Relaxed structures from a DFT study of the step O-MoF5* + H2O → O-MoF4(OH)* + HF (earlier: MoF6 binds at O-H and loses F as HF) on hydroxylated α-Al2O3(0001), with 15.3 bridging OH per nm²

They can include metastable forms, forms that only their symmetry keeps from distorting, and reference structures, such as a clean host or a free molecule. Many lattices were held, and may come from another functional. Learned potentials proposed many of the starting structures, and made any amorphous part.

A slab (49 Al, 4 F, 21 H, 1 Mo and 85 O atoms), relaxed in r2SCAN+rVV10 with the first 35 atoms held:
160
Lattice="12.5758 0 0 -6.2879 10.891 0 0 0 21" pbc="T T F"
Al 0.001 0 4.75
Al 8.085 1.556 4.75
Al 3.594 3.112 4.75
Al -0.897 4.668 4.75
Al 7.187 6.224 4.75
Al 2.696 7.78 4.75
Al -1.796 9.335 4.75
O 11.002 0.59 4.887
O 1.299 1.069 4.887
O 3.871 1.453 4.887
O 6.511 2.146 4.887
O 9.383 2.625 4.887
O -0.621 3.009 4.887
O 2.019 3.702 4.887
O 4.892 4.181 4.887
O 7.464 4.565 4.887
O -2.472 5.258 4.887
O 0.401 5.737 4.887
O 2.972 6.121 4.887
O 5.612 6.814 4.887
O -4.091 7.293 4.887
O -1.519 7.677 4.887
O 1.121 8.369 4.887
O 3.994 8.848 4.887
O 6.565 9.233 4.887
O -3.37 9.925 4.887
O -0.498 10.404 4.887
O 2.074 10.788 4.887
Al 5.39 1.038 5.752
Al 0.899 2.594 5.752
Al 8.984 4.149 5.752
Al 4.492 5.705 5.752
Al 0.001 7.261 5.752
Al -4.49 8.817 5.752
Al 3.594 10.373 5.752
Al 2.695 0.517 6.031
Al 10.779 2.072 6.03
Al 6.292 3.63 6.03
Al 1.798 5.188 6.027
Al -2.696 6.743 6.025
Al 5.391 8.299 6.032
Al 0.901 9.856 6.027
O 4.278 0.071 7.03
O 6.788 0.559 7.026
O 9.6 0.93 7.026
O -0.212 1.624 7.03
O 2.296 2.125 7.042
O 5.112 2.494 7.035
O 7.87 3.175 7.029
O 10.379 3.667 7.022
O 0.622 4.045 7.04
O 3.379 4.726 7.035
O 5.885 5.218 7.035
O 8.698 5.596 7.024
O -1.122 6.292 7.015
O 1.399 6.781 7.025
O 4.206 7.149 7.028
O 6.972 7.845 7.025
O -3.092 8.34 7.021
O -0.284 8.714 7.025
O 2.478 9.401 7.024
O 4.993 9.894 7.025
O -4.772 10.27 7.025
Al 8.091 1.55 7.904
Al 3.606 3.109 7.898
Al -0.916 4.668 7.886
Al 7.189 6.223 7.901
Al 2.696 7.785 7.903
Al -1.802 9.339 7.9
Al -6.284 10.888 7.908
Al -0.012 7.288 8.335
Al 5.401 1.031 8.363
Al 0.894 2.586 8.365
Al 8.971 4.141 8.36
Al 4.501 5.705 8.361
Al -4.492 8.815 8.357
Al 3.598 10.368 8.362
O 8.364 0.114 9.207
O 11.193 0.477 9.211
O 1.118 0.963 9.214
O 3.866 1.673 9.201
O 6.701 2.034 9.212
O 9.201 2.513 9.212
O -0.621 3.236 9.209
O 7.458 4.785 9.212
O -2.297 5.136 9.21
O 0.161 5.646 9.162
O 2.968 6.3 9.206
O 5.81 6.7 9.203
O 8.312 7.179 9.196
O -1.521 7.9 9.203
O 1.318 8.232 9.211
O 3.811 8.728 9.196
O 6.571 9.461 9.203
O -3.179 9.81 9.207
O -0.671 10.288 9.212
O 2.226 3.623 9.27
O 4.68 4.087 9.274
Al 1.685 5.225 9.995
Al 2.696 0.495 10.148
Al 10.782 2.063 10.141
Al -2.692 6.738 10.131
Al 5.411 8.303 10.146
Al 0.927 9.827 10.138
Al 6.305 3.635 10.16
Al 12.555 0.011 10.487
Al 8.065 1.568 10.472
Al 3.607 3.063 10.467
Al -0.939 4.673 10.465
Al 7.187 6.249 10.465
Al 2.742 7.764 10.487
Al -1.8 9.347 10.464
O 9.607 1.1 11.311
O 2.439 1.988 11.314
O 5.148 2.631 11.294
O 0.652 4.242 11.273
O 6.026 5.145 11.342
O 8.72 5.759 11.305
O 1.67 6.555 11.291
O 4.278 7.383 11.322
O 6.806 7.777 11.339
O -2.935 8.219 11.337
O -0.26 8.843 11.313
O 5.123 9.781 11.325
O -4.761 10.431 11.312
O 6.949 0.419 11.352
H 4.822 0.59 11.409
O -0.417 1.545 11.368
H 0.342 2.153 11.385
O 7.663 3.094 11.369
O -2.036 3.548 11.365
H 8.414 3.71 11.419
O -1.308 6.206 11.356
H -0.591 6.863 11.363
H 7.557 8.392 11.371
O 2.282 9.281 11.361
H 3.049 9.878 11.421
O -2.211 10.86 11.363
H 4.588 6.484 11.494
O 3.342 4.392 11.964
H 7.326 0.162 12.198
H 9.779 1.319 12.226
H 2.66 1.807 12.234
H 5.369 2.762 12.222
H -1.65 3.258 12.196
H 0.76 4.547 12.182
H 6.29 4.9 12.235
H 8.867 5.995 12.222
H 1.654 6.399 12.24
H -2.594 7.958 12.195
H -0.105 9.13 12.214
H 5.354 9.412 12.183
H -4.584 10.626 12.233
Mo 3.455 4.476 13.71
F 5.21 3.767 13.849
O 1.677 5.213 13.765
F 4.289 6.117 13.828
F 2.917 2.675 13.889
H 1.365 5.386 14.663
F 3.266 4.509 15.6

A slab (49 Al, 4 F, 21 H, 1 Mo and 85 O atoms), relaxed in rev-vdW-DF2 with the first 35 atoms held:
160
Lattice="12.5758 0 0 -6.2879 10.891 0 0 0 21" pbc="T T F"
Al 0.001 0 4.75
Al 8.085 1.556 4.75
Al 3.594 3.112 4.75
Al -0.897 4.668 4.75
Al 7.187 6.224 4.75
Al 2.696 7.78 4.75
Al -1.796 9.335 4.75
O 11.002 0.59 4.887
O 1.299 1.069 4.887
O 3.871 1.453 4.887
O 6.511 2.146 4.887
O 9.383 2.625 4.887
O -0.621 3.009 4.887
O 2.019 3.702 4.887
O 4.892 4.181 4.887
O 7.464 4.565 4.887
O -2.472 5.258 4.887
O 0.401 5.737 4.887
O 2.972 6.121 4.887
O 5.612 6.814 4.887
O -4.091 7.293 4.887
O -1.519 7.677 4.887
O 1.121 8.369 4.887
O 3.994 8.848 4.887
O 6.565 9.233 4.887
O -3.37 9.925 4.887
O -0.498 10.404 4.887
O 2.074 10.788 4.887
Al 5.39 1.038 5.752
Al 0.899 2.594 5.752
Al 8.984 4.149 5.752
Al 4.492 5.705 5.752
Al 0.001 7.261 5.752
Al -4.49 8.817 5.752
Al 3.594 10.373 5.752
Al 1.798 5.188 6.05
Al -2.696 6.744 6.047
Al 0.901 9.856 6.049
Al 2.694 0.517 6.054
Al 10.779 2.071 6.052
Al 6.292 3.63 6.052
Al 5.391 8.3 6.054
O 6.789 0.557 7.048
O 9.602 0.932 7.048
O 10.379 3.664 7.044
O 8.7 5.597 7.046
O -1.124 6.293 7.037
O 1.4 6.779 7.046
O 4.208 7.151 7.05
O 6.97 7.846 7.047
O -3.091 8.339 7.043
O -0.283 8.716 7.047
O 2.476 9.402 7.047
O 4.994 9.892 7.047
O -4.77 10.271 7.047
O 4.276 0.073 7.052
O -0.215 1.624 7.052
O 2.297 2.122 7.063
O 5.114 2.495 7.057
O 7.867 3.175 7.052
O 0.623 4.046 7.061
O 3.377 4.727 7.057
O 5.886 5.215 7.057
Al 8.091 1.549 7.936
Al 3.606 3.109 7.929
Al -0.916 4.667 7.917
Al 7.19 6.223 7.931
Al 2.697 7.785 7.935
Al -1.801 9.34 7.931
Al -6.284 10.888 7.941
Al 5.401 1.031 8.396
Al 0.893 2.585 8.397
Al 8.97 4.141 8.393
Al 4.502 5.707 8.393
Al -0.012 7.288 8.367
Al -4.491 8.817 8.39
Al 3.598 10.367 8.395
O 3.865 1.673 9.246
O 0.161 5.645 9.205
O 5.81 6.703 9.246
O 8.315 7.18 9.24
O -1.521 7.899 9.247
O 3.815 8.727 9.241
O 6.57 9.46 9.249
O 8.363 0.113 9.252
O 11.192 0.478 9.258
O 1.12 0.963 9.259
O 6.699 2.038 9.257
O 9.203 2.513 9.257
O -0.623 3.234 9.253
O 2.225 3.623 9.312
O 4.681 4.09 9.321
O 7.456 4.785 9.256
O -2.298 5.137 9.255
O 2.968 6.299 9.251
O 1.319 8.232 9.255
O -3.179 9.812 9.252
O -0.667 10.288 9.256
Al 1.685 5.224 10.048
Al 2.698 0.496 10.203
Al 10.782 2.062 10.196
Al 6.304 3.637 10.214
Al -2.689 6.738 10.184
Al 5.412 8.303 10.203
Al 0.93 9.825 10.192
Al 8.063 1.57 10.534
Al 3.604 3.068 10.527
Al -0.939 4.673 10.525
Al 7.188 6.252 10.524
Al -1.798 9.349 10.524
Al 12.556 0.012 10.551
Al 2.745 7.763 10.55
O 0.658 4.225 11.338
O 6.935 0.42 11.422
O 9.609 1.085 11.379
O -0.41 1.553 11.44
O 2.424 1.994 11.381
O 5.147 2.623 11.365
O 7.666 3.104 11.44
O -2.048 3.55 11.437
O 6.008 5.153 11.409
O 8.724 5.742 11.372
O -1.301 6.214 11.426
O 1.66 6.554 11.358
H -0.576 6.88 11.431
O 4.285 7.367 11.393
O 6.815 7.785 11.41
O -2.946 8.221 11.406
H 7.577 8.406 11.439
O -0.255 8.824 11.379
O 2.289 9.287 11.433
O 5.11 9.782 11.398
O -4.756 10.417 11.38
O -2.204 10.868 11.434
H 4.841 0.604 11.478
H 0.36 2.168 11.452
H 8.427 3.727 11.488
H 4.603 6.454 11.546
H 3.068 9.89 11.49
O 3.347 4.39 12.071
H 7.323 0.158 12.273
H 9.779 1.32 12.302
H 2.649 1.814 12.312
H 5.365 2.768 12.303
H -1.647 3.252 12.271
H 0.762 4.538 12.257
H 6.282 4.906 12.31
H 8.87 5.994 12.295
H 1.664 6.388 12.317
H -2.592 7.953 12.27
H -0.097 9.119 12.289
H 5.355 9.402 12.259
H -4.579 10.627 12.309
Mo 3.435 4.46 13.83
O 1.651 5.221 13.844
F 2.859 2.654 13.987
F 5.193 3.721 13.968
F 4.286 6.106 13.969
H 1.31 5.403 14.74
F 3.214 4.488 15.727

A slab (49 Al, 4 F, 21 H, 1 Mo and 85 O atoms), relaxed in PBEsol with the first 35 atoms held:
160
Lattice="12.5758 0 0 -6.2879 10.891 0 0 0 21" pbc="T T F"
Al 0.001 0 4.75
Al 8.085 1.556 4.75
Al 3.594 3.112 4.75
Al -0.897 4.668 4.75
Al 7.187 6.224 4.75
Al 2.696 7.78 4.75
Al -1.796 9.335 4.75
O 11.002 0.59 4.887
O 1.299 1.069 4.887
O 3.871 1.453 4.887
O 6.511 2.146 4.887
O 9.383 2.625 4.887
O -0.621 3.009 4.887
O 2.019 3.702 4.887
O 4.892 4.181 4.887
O 7.464 4.565 4.887
O -2.472 5.258 4.887
O 0.401 5.737 4.887
O 2.972 6.121 4.887
O 5.612 6.814 4.887
O -4.091 7.293 4.887
O -1.519 7.677 4.887
O 1.121 8.369 4.887
O 3.994 8.848 4.887
O 6.565 9.233 4.887
O -3.37 9.925 4.887
O -0.498 10.404 4.887
O 2.074 10.788 4.887
Al 5.39 1.038 5.752
Al 0.899 2.594 5.752
Al 8.984 4.149 5.752
Al 4.492 5.705 5.752
Al 0.001 7.261 5.752
Al -4.49 8.817 5.752
Al 3.594 10.373 5.752
Al 2.694 0.517 6.046
Al 10.779 2.071 6.044
Al 6.292 3.63 6.043
Al 1.798 5.188 6.041
Al -2.696 6.744 6.039
Al 5.391 8.3 6.046
Al 0.901 9.856 6.041
O 4.276 0.073 7.042
O 6.788 0.557 7.038
O 9.603 0.931 7.038
O -0.214 1.625 7.043
O 5.114 2.494 7.048
O 7.867 3.176 7.042
O 10.377 3.664 7.034
O 3.378 4.728 7.046
O 5.885 5.215 7.047
O 8.7 5.596 7.036
O -1.123 6.294 7.027
O 1.399 6.779 7.037
O 4.209 7.149 7.04
O 6.97 7.847 7.036
O -3.092 8.339 7.033
O -0.281 8.715 7.037
O 2.477 9.402 7.037
O 4.993 9.892 7.037
O -4.77 10.27 7.037
O 2.295 2.122 7.053
O 0.624 4.045 7.052
Al 8.092 1.549 7.921
Al 3.605 3.109 7.913
Al -0.916 4.666 7.902
Al 7.189 6.223 7.915
Al 2.697 7.784 7.922
Al -1.801 9.339 7.916
Al -6.284 10.888 7.926
Al 5.401 1.03 8.38
Al 0.893 2.586 8.383
Al 8.969 4.142 8.377
Al 4.501 5.706 8.377
Al -0.011 7.288 8.352
Al -4.491 8.817 8.373
Al 3.598 10.366 8.379
O 8.365 0.116 9.23
O 11.192 0.477 9.237
O 1.119 0.963 9.239
O 3.864 1.672 9.225
O 6.698 2.036 9.239
O 9.2 2.514 9.235
O -0.622 3.237 9.232
O 7.455 4.787 9.236
O -2.298 5.136 9.235
O 0.159 5.646 9.186
O 2.968 6.299 9.23
O 5.811 6.702 9.225
O 8.313 7.18 9.218
O -1.521 7.901 9.225
O 1.321 8.229 9.237
O 3.813 8.725 9.221
O 6.57 9.463 9.227
O -3.178 9.81 9.232
O -0.667 10.287 9.235
O 2.226 3.622 9.291
O 4.679 4.088 9.299
Al 1.684 5.224 10.024
Al 2.697 0.492 10.18
Al 10.781 2.065 10.166
Al 6.303 3.638 10.188
Al -2.691 6.739 10.156
Al 5.412 8.305 10.174
Al 0.932 9.825 10.163
Al 12.553 0.013 10.524
Al 8.061 1.572 10.508
Al 3.604 3.061 10.497
Al -0.941 4.677 10.501
Al 7.188 6.255 10.496
Al 2.749 7.759 10.528
Al -1.799 9.349 10.497
O 9.608 1.09 11.349
O 5.147 2.624 11.337
O 0.655 4.23 11.31
O 8.722 5.742 11.341
O 1.666 6.549 11.332
O -0.256 8.823 11.349
O -4.759 10.414 11.349
O 6.945 0.412 11.397
H 4.838 0.609 11.439
O -0.412 1.557 11.408
O 2.422 1.99 11.35
H 0.364 2.17 11.401
O 7.663 3.109 11.407
O -2.04 3.546 11.412
H 8.424 3.737 11.445
O 6.005 5.157 11.378
O -1.306 6.22 11.395
H -0.582 6.893 11.386
O 4.292 7.368 11.365
O 6.815 7.791 11.377
O -2.942 8.217 11.379
H 7.579 8.414 11.396
O 2.292 9.288 11.401
O 5.11 9.781 11.367
H 3.078 9.888 11.443
O -2.206 10.867 11.401
H 4.626 6.454 11.501
O 3.345 4.376 12.028
H 7.384 0.119 12.214
H -1.591 3.214 12.209
H 0.777 4.556 12.226
H -2.544 7.919 12.214
H -0.097 9.146 12.249
H 5.376 9.377 12.211
H 9.776 1.357 12.264
H 2.65 1.828 12.286
H 5.353 2.796 12.276
H 6.288 4.897 12.273
H 8.871 6.018 12.256
H 1.678 6.353 12.289
H -4.573 10.638 12.272
Mo 3.428 4.442 13.778
O 1.657 5.216 13.761
F 2.855 2.646 13.927
F 5.172 3.7 13.917
F 4.284 6.067 13.944
H 1.313 5.399 14.657
F 3.159 4.465 15.657
